Relaxed surfaces of Ti8W11TaN20 (Pm)

Miller indices refer to the conventional cell with roughly a = 7.5 Å, b = 2.9 Å, c = 18.6 Å, beta = 94.6°. A slab's termination, or an adsorbate's site, needn't be the most stable one. Unless it was free, the lattice is the bulk crystal's, which may come from another functional.

A (001) slab (20 N, 1 Ta, 8 Ti and 11 W atoms), relaxed in r2SCAN with the first 16 atoms held:
40
Lattice="2.8572 0 0 0 7.4817 0 0 0 31.8535" pbc="T T F"
W 0 1.244 12.944
W 1.429 4.985 12.944
N 1.429 2.811 13.253
N 0 6.552 13.254
Ti 0 3.307 14.815
Ti 1.429 7.046 14.815
N 0 1.19 15.124
N 1.429 4.931 15.124
W 1.429 1.68 16.632
W 0 5.42 16.633
N 0 3.254 16.949
N 1.429 6.994 16.951
Ti 0 0.003 18.492
Ti 1.429 3.744 18.492
N 1.429 1.626 18.821
N 0 5.368 18.823
Ti 0 2.446 7.493
Ti 1.429 6.187 7.493
N 0 0.346 7.758
N 1.429 4.088 7.758
W 1.429 0.806 9.249
W 0 4.547 9.249
N 0 2.381 9.551
N 1.429 6.122 9.551
Ti 1.429 2.87 11.132
Ti 0 6.611 11.132
N 1.429 0.755 11.433
N 0 4.496 11.433
W 0 2.102 20.326
W 1.429 5.861 20.316
N 1.429 3.675 20.633
N 0 7.438 20.658
W 1.429 0.456 22.26
Ta 0 4.194 22.257
N 0 2.03 22.543
N 1.429 5.809 22.542
W 1.429 2.633 24.08
W 0 6.384 24.055
N 1.429 0.388 24.32
N 0 4.113 24.351

A (001) slab (20 N, 1 Ta, 8 Ti and 11 W atoms), relaxed in r2SCAN with the first 16 atoms held:
40
Lattice="2.8572 0 0 0 7.4817 0 0 0 31.8561" pbc="T T F"
W 1.429 0.804 12.998
W 0 4.546 13
N 0 2.368 13.302
N 1.429 6.111 13.3
Ti 1.429 2.868 14.872
Ti 0 6.61 14.872
N 1.429 0.751 15.171
N 0 4.492 15.171
W 0 1.244 16.684
W 1.429 4.985 16.684
N 1.429 2.811 16.993
N 0 6.552 16.994
Ti 0 3.307 18.555
Ti 1.429 7.046 18.555
N 0 1.19 18.864
N 1.429 4.931 18.864
Ta 0 5.689 7.434
W 1.429 1.998 7.532
N 0 3.616 7.794
N 1.429 7.378 7.804
W 0 0.35 9.31
W 1.429 4.087 9.337
N 1.429 1.921 9.612
N 0 5.672 9.591
Ti 0 2.429 11.196
Ti 1.429 6.171 11.19
N 0 0.305 11.471
N 1.429 4.051 11.479
W 1.429 1.682 20.374
W 0 5.423 20.375
N 0 3.245 20.675
N 1.429 6.986 20.675
Ti 0 0.005 22.254
Ti 1.429 3.746 22.254
N 1.429 1.625 22.542
N 0 5.367 22.542
W 0 2.168 24.03
W 1.429 5.91 24.031
N 1.429 3.61 24.331
N 0 7.352 24.331

A (11-3) slab (100 N, 5 Ta, 40 Ti and 55 W atoms), relaxed in r2SCAN with the first 80 atoms held:
200
Lattice="8.0087 0 0 3.5493 19.9729 0 0 0 25.654" pbc="T T F"
Ti 4.803 11.059 10.749
Ti 8.805 11.057 10.748
W 3.025 0.998 10.777
W 7.03 0.997 10.778
Ti 0.95 2.997 10.765
Ti 4.954 2.998 10.765
W 2.918 4.978 10.777
W 6.909 4.981 10.77
W 4.873 7.027 10.755
Ta 8.874 7.027 10.754
W 2.863 9.056 10.758
W 6.856 9.062 10.751
W 2.772 13.017 10.771
W 6.777 13.019 10.771
Ti 4.7 15.029 10.753
Ti 8.705 15.03 10.754
W 6.677 16.993 10.776
W 10.681 16.993 10.776
Ti 4.6 19.003 10.758
Ti 8.603 19.003 10.758
N 2.058 0.033 12.417
N 6.063 0.033 12.418
N 3.985 2.002 12.417
N 7.99 2.001 12.417
N 1.956 4.021 12.416
N 5.96 4.019 12.416
N 3.902 6.008 12.415
N 7.89 5.986 12.418
N 1.861 8.031 12.408
N 5.847 8.03 12.401
N 3.824 10.019 12.414
N 7.827 10.035 12.407
N 5.803 12.04 12.414
N 9.809 12.03 12.418
N 3.723 14.006 12.413
N 7.729 14.005 12.414
N 5.707 16.023 12.417
N 9.712 16.023 12.416
N 3.627 17.988 12.416
N 7.631 17.989 12.416
Ti 0.031 0.028 13.234
Ti 4.034 0.028 13.233
Ti 3.934 3.996 13.24
Ti 7.939 3.996 13.24
W 5.89 5.979 13.246
W 3.854 8.026 13.23
Ta 7.854 8.025 13.229
W 1.844 10.054 13.233
W 5.837 10.06 13.226
Ti 3.784 12.058 13.224
Ti 7.786 12.056 13.224
W 5.757 14.017 13.246
W 9.761 14.015 13.247
Ti 3.68 16.028 13.229
Ti 7.686 16.028 13.229
W 2.006 1.997 13.253
W 6.01 1.995 13.253
W 1.898 5.976 13.252
W 5.658 17.991 13.251
W 9.662 17.991 13.251
N 1.038 1.032 14.893
N 5.043 1.031 14.893
N 2.966 3.001 14.892
N 6.971 2.999 14.893
N 0.937 5.02 14.891
N 4.941 5.017 14.892
N 2.883 7.007 14.891
N 6.871 6.984 14.893
N 4.828 9.028 14.876
N 8.85 9.03 14.883
N 2.804 11.018 14.889
N 6.807 11.033 14.882
N 4.784 13.039 14.889
N 8.789 13.029 14.893
N 2.704 15.005 14.888
N 6.71 15.004 14.89
N 4.688 17.021 14.892
N 8.692 17.021 14.892
N 6.612 18.987 14.891
N 10.617 18.986 14.891
N 1.927 4.018 7.627
N 5.934 4.074 7.639
N 3.939 6.044 7.592
N 7.852 6.032 7.594
N 1.857 8.021 7.599
N 5.855 7.977 7.608
N 3.828 10.001 7.638
N 7.821 10.011 7.634
N 5.774 12.012 7.647
N 9.781 12.012 7.646
N 2.021 0.033 7.658
N 6.026 0.035 7.663
N 7.987 2.048 7.657
N 3.997 2.054 7.658
N 3.728 14.012 7.658
N 7.733 14.015 7.657
N 5.674 16.009 7.653
N 9.679 16.01 7.653
N 3.632 18.016 7.662
N 7.637 18.017 7.662
Ti 1.978 1.977 8.208
Ti 5.987 1.97 8.216
Ta 1.887 6.012 8.188
W 5.892 6.014 8.249
Ti 1.815 10.081 8.174
Ti 5.823 10.094 8.172
Ti 5.723 14.052 8.194
Ti 9.726 14.051 8.193
Ti 5.63 18 8.198
Ti 9.634 18 8.2
W 3.944 3.939 8.282
W 7.949 3.939 8.286
W 3.874 8.087 8.269
W 7.871 8.092 8.259
W 3.775 12.059 8.287
W 7.784 12.058 8.287
W 3.685 16.013 8.299
W 7.69 16.013 8.299
W 3.597 19.961 8.3
W 7.599 19.963 8.299
N 2.89 7.037 9.936
N 6.86 7.026 9.948
N 4.828 8.999 9.949
N 8.83 9.022 9.944
N 0.993 0.999 9.966
N 4.997 0.999 9.966
N 2.994 3.041 9.965
N 6.992 3.039 9.966
N 0.905 5 9.951
N 4.916 5.023 9.963
N 2.826 11.03 9.959
N 6.829 11.041 9.955
N 4.733 12.994 9.958
N 8.739 12.993 9.958
N 2.731 15.032 9.961
N 6.736 15.033 9.96
N 4.637 16.979 9.963
N 8.642 16.979 9.963
N 6.637 19.021 9.965
N 10.641 19.02 9.966
Ti 3.017 1.021 15.707
Ti 7.021 1.021 15.709
W 0.995 2.984 15.721
W 5 2.984 15.723
Ti 2.92 4.988 15.714
Ti 6.922 4.99 15.715
W 4.883 6.961 15.733
W 8.897 6.955 15.746
W 2.83 9.035 15.719
Ta 6.83 9.033 15.744
W 4.828 11.06 15.727
W 8.833 11.058 15.718
Ti 2.76 13.064 15.711
Ti 6.761 13.062 15.701
W 4.738 15.015 15.721
W 8.742 15.011 15.718
Ti 6.661 17.026 15.705
Ti 10.665 17.026 15.702
W 4.64 18.984 15.72
W 8.645 18.984 15.722
N 2.055 0.009 17.363
N 6.059 0.008 17.364
N 4.026 2.005 17.357
N 8.032 2.008 17.366
N 1.968 3.98 17.358
N 5.968 3.984 17.366
N 3.938 5.975 17.374
N 7.946 5.985 17.371
N 1.888 7.984 17.376
N 5.876 7.98 17.379
N 3.818 10.023 17.386
N 7.815 10.052 17.38
N 5.766 12.037 17.372
N 9.766 12.054 17.368
N 3.745 14.046 17.356
N 7.755 14.045 17.358
N 5.688 16.01 17.374
N 9.692 16.01 17.359
N 3.659 18.008 17.357
N 7.663 18.009 17.361
W 4.081 0.002 18.128
W 3.99 3.973 18.121
W 7.995 3.981 18.109
W 3.874 7.987 18.077
W 7.909 7.987 18.145
W 1.811 10.035 18.1
W 3.766 12.038 18.126
W 7.791 12.049 18.103
W 3.703 16.008 18.116
W 7.715 16.003 18.114
W 3.629 19.969 18.128
Ti 1.997 2.021 18.166
Ti 5.998 2.019 18.165
Ti 1.928 5.969 18.185
Ti 5.928 5.994 18.18
Ti 5.695 14.053 18.179
Ti 9.705 14.079 18.194
Ti 5.615 18.035 18.17
Ti 9.623 18.028 18.167
Ta 5.807 10.047 18.27

A (10-3) slab (60 N, 3 Ta, 24 Ti and 33 W atoms), relaxed in r2SCAN with the first 40 atoms held:
120
Lattice="2.8572 0 0 0 27.9602 0 0 0 28.1548" pbc="T T F"
Ti 1.429 2.691 12.406
W 1.429 5.48 12.411
W 1.429 8.321 12.419
Ti 1.429 13.945 12.44
Ti 1.429 19.512 12.425
Ti 1.429 25.082 12.416
W 1.429 11.153 12.463
W 1.429 16.724 12.465
W 1.429 22.296 12.461
W 1.429 27.869 12.452
N 0 4.106 13.249
N 0 6.924 13.236
N 0 1.293 13.271
N 0 9.729 13.266
N 0 12.51 13.266
N 0 15.335 13.27
N 0 18.089 13.27
N 0 20.916 13.266
N 0 23.667 13.268
N 0 26.496 13.261
W 0 2.674 14.903
Ta 0 5.522 14.895
W 0 8.358 14.928
Ti 0 11.143 14.917
W 0 13.921 14.942
Ti 0 16.709 14.904
W 0 19.493 14.939
Ti 0 22.279 14.895
W 0 25.065 14.929
Ti 0 27.846 14.885
N 1.429 1.314 15.741
N 1.429 4.107 15.728
N 1.429 6.953 15.749
N 1.429 9.71 15.746
N 1.429 12.532 15.746
N 1.429 15.287 15.748
N 1.429 18.115 15.745
N 1.429 20.865 15.746
N 1.429 23.693 15.742
N 1.429 26.445 15.74
Ti 1.429 2.705 7.503
Ti 1.429 8.31 7.489
W 1.429 11.12 7.503
W 1.429 13.967 7.541
W 1.429 16.724 7.52
Ti 1.429 19.509 7.522
W 1.429 22.306 7.546
Ti 1.429 25.087 7.511
W 1.429 5.504 7.57
W 1.429 27.883 7.554
N 0 1.316 8.308
N 0 4.099 8.299
N 0 6.908 8.304
N 0 9.694 8.268
N 0 12.557 8.266
N 0 15.34 8.332
N 0 18.126 8.289
N 0 20.908 8.293
N 0 23.699 8.303
N 0 26.479 8.296
Ti 0 5.484 9.94
W 0 8.277 9.931
Ta 0 11.133 9.92
Ti 0 16.752 9.95
Ti 0 22.302 9.947
Ti 0 27.871 9.944
W 0 2.699 9.976
W 0 13.97 9.983
W 0 19.521 9.985
W 0 25.087 9.984
N 1.429 1.333 10.794
N 1.429 4.084 10.796
N 1.429 6.921 10.793
N 1.429 9.707 10.775
N 1.429 12.551 10.792
N 1.429 15.313 10.798
N 1.429 18.143 10.794
N 1.429 20.885 10.795
N 1.429 23.718 10.794
N 1.429 26.463 10.796
W 1.429 2.71 17.385
W 1.429 5.549 17.431
Ti 1.429 8.346 17.393
W 1.429 11.124 17.434
Ti 1.429 13.916 17.387
W 1.429 16.697 17.431
Ti 1.429 19.481 17.377
W 1.429 22.268 17.423
Ti 1.429 25.042 17.369
W 1.429 27.833 17.386
N 0 1.316 18.193
N 0 4.105 18.211
N 0 6.899 18.215
N 0 9.732 18.226
N 0 12.485 18.223
N 0 15.318 18.222
N 0 18.068 18.219
N 0 20.902 18.213
N 0 23.657 18.215
N 0 26.494 18.197
W 0 2.756 19.901
W 0 8.343 19.913
W 0 13.915 19.911
Ti 0 16.694 19.944
W 0 19.465 19.901
Ti 0 22.218 19.931
W 0 25.009 19.898
Ta 0 27.853 19.917
Ti 0 5.573 19.959
Ti 0 11.148 19.955
N 1.429 4.052 20.537
N 1.429 6.959 20.53
N 1.429 9.646 20.544
N 1.429 12.555 20.535
N 1.429 15.237 20.538
N 1.429 18.142 20.533
N 1.429 20.823 20.522
N 1.429 23.735 20.531
N 1.429 1.368 20.557
N 1.429 26.437 20.553

A (10-2) slab (40 N, 2 Ta, 16 Ti and 22 W atoms), relaxed in r2SCAN with the first 28 atoms held:
80
Lattice="2.8572 0 0 0 22.8984 0 0 0 26.9178" pbc="T T F"
N 0 10.229 11.587
N 1.429 21.675 11.595
W 1.429 5.954 11.715
Ta 0 17.403 11.67
N 0 7.468 12.206
N 1.429 18.985 12.194
Ti 1.429 3.229 12.283
W 0 14.624 12.295
N 0 4.782 12.8
N 1.429 16.202 12.79
W 1.429 0.516 12.926
Ti 0 11.898 12.881
N 0 2.023 13.416
N 1.429 13.477 13.407
W 0 9.192 13.526
Ti 1.429 20.696 13.502
N 1.429 10.715 14.019
N 0 22.232 14.012
Ti 0 6.465 14.095
W 1.429 17.975 14.129
N 1.429 8.029 14.616
N 0 19.473 14.62
W 0 3.755 14.741
W 1.429 15.201 14.7
N 1.429 5.269 15.232
N 0 16.758 15.221
Ti 0 1.029 15.309
W 1.429 12.425 15.306
Ti 1.429 2.359 7.637
W 0 13.688 7.63
N 1.429 15.089 8.049
N 0 3.644 8.061
Ti 0 10.898 8.106
W 1.429 22.365 8.103
N 0 0.988 8.549
N 1.429 12.418 8.574
W 0 8.157 8.726
W 1.429 19.627 8.734
Ti 0 5.367 9.218
N 1.429 9.689 9.159
W 1.429 16.841 9.226
N 0 21.169 9.172
N 1.429 6.921 9.726
N 0 18.388 9.734
W 0 2.692 9.932
Ti 1.429 14.101 9.9
N 1.429 4.228 10.407
N 0 15.665 10.39
W 1.429 11.389 10.509
Ti 0 22.888 10.468
N 1.429 1.519 11.01
N 0 12.915 11.025
Ti 1.429 8.654 11.063
W 0 20.188 11.093
N 1.429 2.588 15.816
N 0 14.024 15.801
Ti 1.429 9.711 15.892
W 0 21.218 15.959
N 0 11.299 16.398
N 1.429 22.717 16.442
W 1.429 6.994 16.521
Ti 0 18.476 16.483
N 0 8.537 16.979
N 1.429 20.022 17.011
Ti 1.429 4.255 17.203
W 0 15.791 17.2
N 0 5.92 17.645
N 1.429 17.316 17.6
W 1.429 1.561 17.768
Ta 0 13 17.781
N 0 3.017 18.085
N 1.429 14.587 18.132
W 0 10.233 18.352
Ti 1.429 21.767 18.419
N 0 0.386 18.679
N 1.429 11.725 18.722
Ti 0 7.606 18.806
W 1.429 19.025 18.835
N 1.429 9.015 19.228
N 0 20.395 19.269

A (20-1) slab (60 N, 3 Ta, 24 Ti and 33 W atoms), relaxed in r2SCAN with the first 40 atoms held:
120
Lattice="2.8572 0 0 0 37.3148 0 0 0 24.5203" pbc="T T F"
N 0 3.199 11.201
N 1.429 6.918 11.209
N 0 10.648 11.215
N 1.429 14.383 11.184
N 0 18.132 11.19
N 1.429 21.856 11.201
N 0 25.576 11.209
N 1.429 29.294 11.213
N 0 33.042 11.164
N 1.429 36.791 11.19
W 1.429 1.644 11.506
W 0 5.357 11.516
W 1.429 9.069 11.522
W 0 12.764 11.518
W 1.429 16.584 11.49
W 0 20.299 11.506
W 1.429 24.014 11.516
W 0 27.724 11.523
W 1.429 31.415 11.505
W 0 35.238 11.476
N 0 1.139 13.03
N 1.429 4.862 13.035
N 0 8.58 13.039
N 1.429 12.303 13.048
N 0 16.052 13.037
N 1.429 19.795 13.029
N 0 23.518 13.035
N 1.429 27.238 13.041
N 0 30.944 13.045
N 1.429 34.733 13.022
Ti 0 3.252 13.339
Ti 1.429 6.961 13.346
W 1.429 14.437 13.339
Ti 0 18.206 13.332
Ti 1.429 21.909 13.338
Ti 0 25.618 13.348
Ta 0 33.096 13.335
Ti 1.429 36.864 13.332
Ti 0 10.667 13.357
Ti 1.429 29.326 13.354
N 1.429 3.59 7.545
N 1.429 10.985 7.548
N 0 14.686 7.492
N 1.429 18.566 7.519
N 0 22.257 7.544
N 1.429 33.421 7.543
N 0 37.185 7.522
N 0 7.293 7.552
N 1.429 25.954 7.552
N 0 29.67 7.56
W 0 2.147 7.839
W 1.429 13.226 7.816
W 0 17.123 7.787
W 1.429 20.814 7.84
W 0 31.926 7.839
W 1.429 35.746 7.795
W 1.429 5.846 7.851
W 0 9.537 7.856
W 0 24.509 7.851
W 1.429 28.215 7.858
N 1.429 1.588 9.328
N 0 5.306 9.343
N 0 12.723 9.34
N 1.429 16.519 9.29
N 0 20.255 9.332
N 1.429 23.969 9.344
N 0 27.68 9.35
N 1.429 31.409 9.334
N 0 35.144 9.312
N 1.429 9.015 9.353
Ti 0 -0.003 9.596
Ti 1.429 3.701 9.627
Ti 0 7.405 9.635
Ti 1.429 11.106 9.623
Ta 0 14.885 9.565
Ti 1.429 18.66 9.596
Ti 0 22.364 9.629
Ti 1.429 26.068 9.633
Ti 0 29.77 9.627
W 1.429 33.54 9.584
N 1.429 2.755 14.921
N 0 6.476 14.928
N 1.429 10.193 14.925
N 0 13.956 14.895
N 1.429 17.692 14.911
N 0 21.416 14.92
N 1.429 25.134 14.927
N 0 28.861 14.936
N 1.429 32.587 14.906
N 0 36.354 14.909
W 0 1.185 15.226
W 1.429 4.908 15.227
W 0 8.623 15.234
W 1.429 12.319 15.226
W 0 16.119 15.207
W 1.429 19.847 15.22
W 0 23.566 15.226
W 1.429 27.283 15.234
W 1.429 34.791 15.219
W 0 30.984 15.257
N 1.429 0.74 16.725
N 0 4.446 16.719
N 1.429 8.167 16.725
N 0 11.893 16.713
N 1.429 15.684 16.715
N 0 19.392 16.714
N 1.429 23.106 16.721
N 0 26.823 16.722
N 1.429 30.554 16.742
N 0 34.327 16.751
Ti 1.429 2.812 16.983
Ti 0 6.53 16.994
Ti 1.429 10.246 17.016
Ti 1.429 17.764 17.007
Ti 0 21.474 16.986
Ti 1.429 25.189 16.992
Ti 0 28.886 17.032
W 1.429 32.668 17.006
Ti 0 36.396 17.032
Ta 0 13.971 17.092

A (20-3) slab (80 N, 4 Ta, 32 Ti and 44 W atoms), relaxed in r2SCAN with the first 83 atoms held:
160
Lattice="2.8572 0 0 0 41.838 0 0 0 30.0639" pbc="T T F"
Ti 0 -0.003 11.726
N 1.429 16.367 11.673
Ti 1.429 20.916 11.727
N 1.429 1.59 12.008
N 0 22.51 12.009
W 1.429 6.071 12.091
W 0 26.99 12.091
N 0 7.64 12.359
Ti 0 12.121 12.385
N 1.429 28.559 12.358
Ti 1.429 33.042 12.383
N 1.429 13.76 12.677
W 1.429 18.315 12.741
N 0 34.664 12.668
W 0 39.236 12.726
Ti 1.429 3.457 13.047
N 0 19.868 13.01
Ti 0 24.375 13.048
N 1.429 40.79 13.01
N 0 5.068 13.335
N 1.429 25.988 13.335
W 0 9.537 13.415
W 1.429 30.458 13.415
N 1.429 11.115 13.682
W 1.429 15.652 13.707
N 0 32.043 13.688
Ta 0 36.573 13.703
N 0 17.268 13.998
N 1.429 38.214 13.992
W 1.429 0.865 14.076
W 0 21.783 14.075
N 0 2.427 14.343
N 1.429 23.346 14.342
Ti 0 6.921 14.373
Ti 1.429 27.84 14.372
N 1.429 8.544 14.661
W 1.429 12.993 14.709
N 0 29.463 14.659
W 0 33.914 14.723
N 0 14.636 14.967
Ti 0 19.177 15.039
N 1.429 35.547 14.985
Ti 1.429 40.097 15.039
N 1.429 20.77 15.32
N 0 41.69 15.321
W 0 4.333 15.403
W 1.429 25.252 15.403
N 1.429 5.902 15.671
Ti 1.429 10.385 15.696
N 0 26.82 15.671
Ti 0 31.301 15.697
N 0 12.007 15.98
W 0 16.578 16.038
N 1.429 32.94 15.989
W 1.429 37.495 16.053
N 1.429 18.132 16.323
N 0 39.049 16.322
Ti 0 1.718 16.36
Ti 1.429 22.637 16.359
N 1.429 3.331 16.647
N 0 24.249 16.647
W 1.429 7.801 16.727
W 0 28.717 16.727
N 0 9.386 17.001
Ta 0 13.915 17.016
N 1.429 30.296 16.995
W 1.429 34.832 17.019
N 1.429 15.557 17.305
N 0 36.449 17.31
W 1.429 20.046 17.388
W 0 40.963 17.387
N 1.429 0.689 17.654
Ti 1.429 5.183 17.684
N 0 21.608 17.655
Ti 0 26.101 17.685
N 0 6.805 17.971
W 0 11.257 18.036
N 1.429 27.724 17.973
W 1.429 32.174 18.021
N 1.429 12.889 18.297
N 0 33.816 18.279
Ti 1.429 17.439 18.351
Ti 0 38.358 18.351
W 1.429 4.488 7.595
W 0 25.417 7.598
N 0 5.914 7.817
N 1.429 26.842 7.817
Ti 1.429 1.762 8.487
Ti 0 22.715 8.459
N 0 3.341 8.691
N 1.429 24.273 8.702
W 0 7.851 8.867
W 1.429 28.771 8.867
N 1.429 9.306 9.092
N 0 30.226 9.092
W 1.429 40.964 9.45
W 0 20.063 9.502
N 0 0.71 9.681
N 1.429 21.645 9.652
Ti 0 5.208 9.794
Ti 1.429 26.131 9.796
N 1.429 6.815 10.075
N 0 27.734 10.075
W 1.429 11.315 10.175
W 0 32.215 10.17
Ta 0 17.385 10.346
N 0 12.787 10.429
N 1.429 33.681 10.41
W 1.429 38.341 10.479
N 1.429 19.022 10.702
N 0 39.928 10.686
W 0 2.599 10.769
W 1.429 23.52 10.766
N 1.429 4.162 11.053
Ti 1.429 8.67 11.074
N 0 25.081 11.055
Ti 0 29.586 11.077
W 1.429 35.656 11.346
N 0 10.279 11.373
W 0 14.761 11.415
N 1.429 31.192 11.377
N 0 37.257 11.645
N 0 19.109 18.617
N 1.429 40.026 18.618
W 1.429 2.593 18.707
W 0 23.509 18.705
N 0 4.163 18.982
Ti 0 8.653 18.999
N 1.429 25.076 18.98
Ti 1.429 29.572 18.997
N 1.429 10.292 19.273
N 0 31.21 19.263
W 1.429 14.839 19.38
W 0 35.763 19.356
N 0 16.291 19.497
N 1.429 37.214 19.48
Ti 1.429 0.012 19.615
Ti 0 20.93 19.617
N 0 1.634 19.935
N 1.429 22.548 19.932
W 0 6.066 20.011
W 1.429 26.973 20.009
N 1.429 7.658 20.247
N 0 28.561 20.248
W 1.429 12.169 20.34
Ta 0 33.095 20.384
N 0 13.715 20.516
N 1.429 34.694 20.471
Ti 0 3.491 20.933
Ti 1.429 24.4 20.931
N 1.429 5.118 21.255
W 1.429 9.545 21.343
N 0 26.017 21.254
W 0 30.436 21.358
N 0 11.132 21.486
N 1.429 31.972 21.501
Ti 1.429 7.002 22.203
Ti 0 27.899 22.199
N 0 8.478 22.375
N 1.429 29.36 22.395
